Relaxed surfaces of Cs2Cu2SnSe4 (Ibam)

Miller indices refer to the conventional cell with roughly a = 5.7 Å, b = 11.8 Å, c = 14.8 Å. A slab's termination, or an adsorbate's site, needn't be the most stable one. Unless it was free, the lattice is the bulk crystal's, which may come from another functional.

A (112) slab (12 Cs, 12 Cu, 24 Se and 6 Sn atoms), relaxed in r2SCAN+rVV10 with the first 18 atoms held:
54
Lattice="9.8861 0 0 4.1711 12.1276 0 0 0 29.648" pbc="T T F"
Se 10.904 5.021 12.987
Cs 7.466 6.587 13.327
Se 4.049 7.915 13.552
Cu 3.261 5.624 13.686
Cu 10.29 11.688 13.686
Se 9.834 9.193 14.116
Cs 6.427 10.543 14.368
Se 12.754 11.855 14.405
Sn 5.25 3.319 14.824
Sn 12.279 9.382 14.824
Se 4.775 0.846 15.243
Cs 1.216 2.158 15.28
Se 7.695 3.508 15.532
Cu 7.239 1.013 15.962
Cu 4.382 7.077 15.962
Se 3.594 4.786 16.096
Cs 10.063 6.114 16.321
Se 6.625 7.68 16.661
Se 2.966 0.593 8.319
Cs 5.649 2.861 8.891
Se 2.247 4.433 9.033
Cu 2.231 2.304 9.849
Se 8.158 5.655 9.93
Cs 4.659 6.886 10.085
Se 11.067 8.324 10.096
Cu 8.685 8.029 10.296
Sn 10.632 5.819 10.541
Sn 7.713 11.825 10.572
Cs 13.529 10.835 10.85
Se 6.977 9.409 10.987
Se 10.157 12.079 11.281
Cu 10.069 9.653 11.785
Se 1.928 1.198 11.977
Cu 2.692 3.496 12.031
Cs 8.386 2.59 12.084
Se 4.981 4.107 12.401
Se 12.548 8.594 17.247
Cu 4.951 9.205 17.617
Cs 9.143 10.112 17.564
Se 5.715 11.503 17.671
Cu 7.46 3.048 17.863
Se 7.372 0.622 18.367
Se 10.552 3.292 18.661
Cs 4.001 1.866 18.798
Sn 9.816 0.876 19.076
Sn 6.898 6.882 19.107
Cu 8.844 4.672 19.352
Se 6.462 4.377 19.552
Cs 2.985 5.815 19.563
Se 9.371 7.046 19.718
Cu 5.412 10.397 19.799
Se 5.396 8.269 20.615
Cs 11.88 9.84 20.757
Se 4.678 12.108 21.329

A (010) slab (8 Cs, 8 Cu, 16 Se and 4 Sn atoms), relaxed in r2SCAN+rVV10:
36
Lattice="5.7767 0 0 0 14.5328 0 0 0 28.0266" pbc="T T F"
Cs 4.451 0 9.248
Cs 1.325 7.266 9.248
Se 1.587 2.062 9.43
Se 4.189 5.205 9.43
Se 4.189 9.328 9.43
Se 1.587 12.471 9.43
Cu 0 3.633 9.463
Cu 0 10.9 9.463
Sn 2.888 3.633 10.967
Sn 2.888 10.9 10.967
Cs 1.315 0 12.519
Cs 4.462 7.266 12.519
Se 4.235 2.195 12.581
Se 1.542 5.072 12.581
Se 1.542 9.461 12.581
Se 4.235 12.338 12.581
Cu 0 3.633 13.767
Cu 0 10.9 13.767
Cu 2.888 3.633 14.259
Cu 2.888 10.9 14.259
Se 1.346 2.195 15.446
Se 4.43 5.072 15.446
Se 4.43 9.461 15.446
Se 1.346 12.338 15.446
Cs 4.203 0 15.508
Cs 1.574 7.266 15.508
Sn 0 3.633 17.06
Sn 0 10.9 17.06
Se 4.476 2.062 18.596
Cu 2.888 3.633 18.563
Se 1.301 5.205 18.596
Se 1.301 9.328 18.596
Cu 2.888 10.9 18.563
Se 4.476 12.471 18.596
Cs 1.563 0 18.778
Cs 4.214 7.266 18.778

A (011) slab (8 Cs, 8 Cu, 16 Se and 4 Sn atoms), relaxed in r2SCAN+rVV10:
36
Lattice="5.7767 0 0 2.8884 9.4548 0 0 0 34.6561" pbc="T T F"
Se 4.414 0.493 8.048
Cu 2.823 1.639 9.125
Cs 6.957 6.537 9.067
Sn 5.698 0.683 10.211
Se 1.273 2.879 10.171
Se 4.132 7.963 10.624
Cs 4.182 4.431 11.672
Se 4.406 0.7 12.444
Cu 5.674 8.337 12.457
Se 7.092 6.192 12.818
Cu 2.908 8.052 12.832
Cs 1.534 2.437 13.836
Se 4.407 8.371 14.702
Sn 5.764 6.232 14.997
Se 4.42 4.082 15.33
Cs 4.437 0.514 16.166
Cu 2.851 4.421 17.155
Se 7.126 6.319 17.154
Se 1.539 2.252 17.502
Cu 5.814 4.15 17.501
Cs 4.229 8.057 18.49
Se 4.245 4.49 19.326
Sn 2.901 2.339 19.659
Se 4.258 0.2 19.954
Cs 7.131 6.135 20.82
Cu 5.757 0.52 21.824
Se 1.573 2.379 21.838
Cu 2.991 0.234 22.199
Se 4.259 7.872 22.212
Cs 4.483 4.14 22.984
Se 4.534 0.609 24.032
Sn 2.967 7.888 24.445
Se 7.392 5.692 24.485
Cu 5.842 6.933 25.531
Cs 1.708 2.034 25.589
Se 4.251 8.078 26.608

A (001) slab (8 Cs, 8 Cu, 16 Se and 4 Sn atoms), relaxed in r2SCAN+rVV10:
36
Lattice="5.7767 0 0 0 12.0983 0 0 0 30.9128" pbc="T T F"
Cs 4.145 1.543 8.597
Cs 4.52 7.593 8.597
Se 4.194 4.559 10.316
Se 4.471 10.608 10.316
Se 1.318 1.829 10.429
Se 1.571 7.878 10.429
Sn 0.121 0.036 11.788
Cu 5.608 3.346 11.839
Sn 2.768 6.085 11.788
Cu 3.057 9.395 11.839
Cu 2.989 2.895 11.908
Cu 5.676 8.944 11.908
Se 4.445 1.564 13.27
Se 1.492 4.447 13.26
Se 4.22 7.613 13.27
Se 1.397 10.497 13.26
Cs 4.431 4.552 15.438
Cs 4.234 10.601 15.438
Cs 1.543 1.498 15.475
Cs 1.345 7.547 15.475
Se 1.557 4.485 17.643
Se 1.331 10.535 17.643
Se 4.38 1.602 17.653
Se 4.285 7.651 17.653
Cu 0.101 3.154 19.005
Cu 2.787 9.204 19.005
Cu 2.719 2.703 19.074
Sn 3.009 6.013 19.125
Cu 0.169 8.752 19.074
Sn 5.656 12.062 19.125
Se 4.206 4.22 20.484
Se 4.459 10.269 20.484
Se 1.306 1.49 20.596
Se 1.583 7.539 20.596
Cs 1.256 4.506 22.316
Cs 1.632 10.555 22.316
